Relaxed structures: Fm-3m InTe(100) on Pnnm CuSe2(101)

2 cells of InTe(100) on 1 of CuSe2(101), with [010] along [010]; the film is strained by +0.8% and +0.0% in the plane and +0.0% along its normal. The learned potential PET-MAD placed the film on the substrate, for up to three pairs of terminations. DFT then relaxed up to 6 Å on each side of the interface, with the rest of the substrate held and the rest of the film rigid, and the same atoms of each slab alone.

The interface (8 Cu, 8 In, 16 Se and 8 Te atoms), relaxed in r2SCAN+rVV10:
40
Lattice="6.1953 0 0 0 6.2471 0 0 0 35.84" pbc="T T F"
Se 0.744 2.771 6.814
Se 2.354 5.896 6.818
Cu 0.123 0.475 7.587
Cu 2.972 3.603 7.591
Se 3.843 1.189 7.822
Se 5.45 4.31 7.819
Se 0.748 0.565 9.954
Se 2.347 3.689 9.956
Cu 3.143 1.328 10.358
Cu 6.147 4.447 10.352
Se 5.468 2.075 10.974
Se 3.826 5.199 10.974
Se 2.392 1.478 12.874
Se 0.709 4.602 12.873
Cu 0.036 2.237 13.462
Cu 3.065 5.36 13.463
Se 3.83 2.995 13.937
Se 5.468 6.119 13.937
Se 0.768 2.363 15.96
Se 2.337 5.486 15.962
Cu 3.155 3.119 16.355
Cu 6.146 6.242 16.355
Se 3.801 0.781 16.99
Se 5.5 3.904 16.99
Te 0.12 0.619 19.524
Te 2.992 3.742 19.525
In 3.114 0.517 19.678
In 6.194 3.641 19.677
In 0.061 0.64 22.54
In 3.053 3.764 22.541
Te 3.163 0.651 22.657
Te 6.147 3.775 22.656
Te 0.008 0.631 25.652
Te 3.106 3.755 25.652
In 3.104 0.631 25.833
In 0.006 3.755 25.833
In 0.004 0.631 28.664
In 3.102 3.754 28.664
Te 3.101 0.632 28.939
Te 0.003 3.756 28.939

The strained slab of Fm-3m InTe(100) alone (8 In and 8 Te atoms), relaxed in r2SCAN+rVV10:
16
Lattice="6.1953 0 0 0 6.2471 0 0 0 23.04" pbc="T T F"
Te 0.017 0.653 6.619
Te 3.114 3.776 6.619
In 3.113 0.653 6.916
In 0.015 3.776 6.916
In 0.01 0.654 9.72
In 3.107 3.778 9.72
Te 3.108 0.654 9.912
Te 0.009 3.778 9.912
Te 0.008 0.66 13.053
Te 3.106 3.784 13.053
In 3.104 0.66 13.234
In 0.006 3.784 13.234
In 0.004 0.66 16.065
In 3.102 3.784 16.065
Te 3.101 0.661 16.341
Te 0.004 3.785 16.341
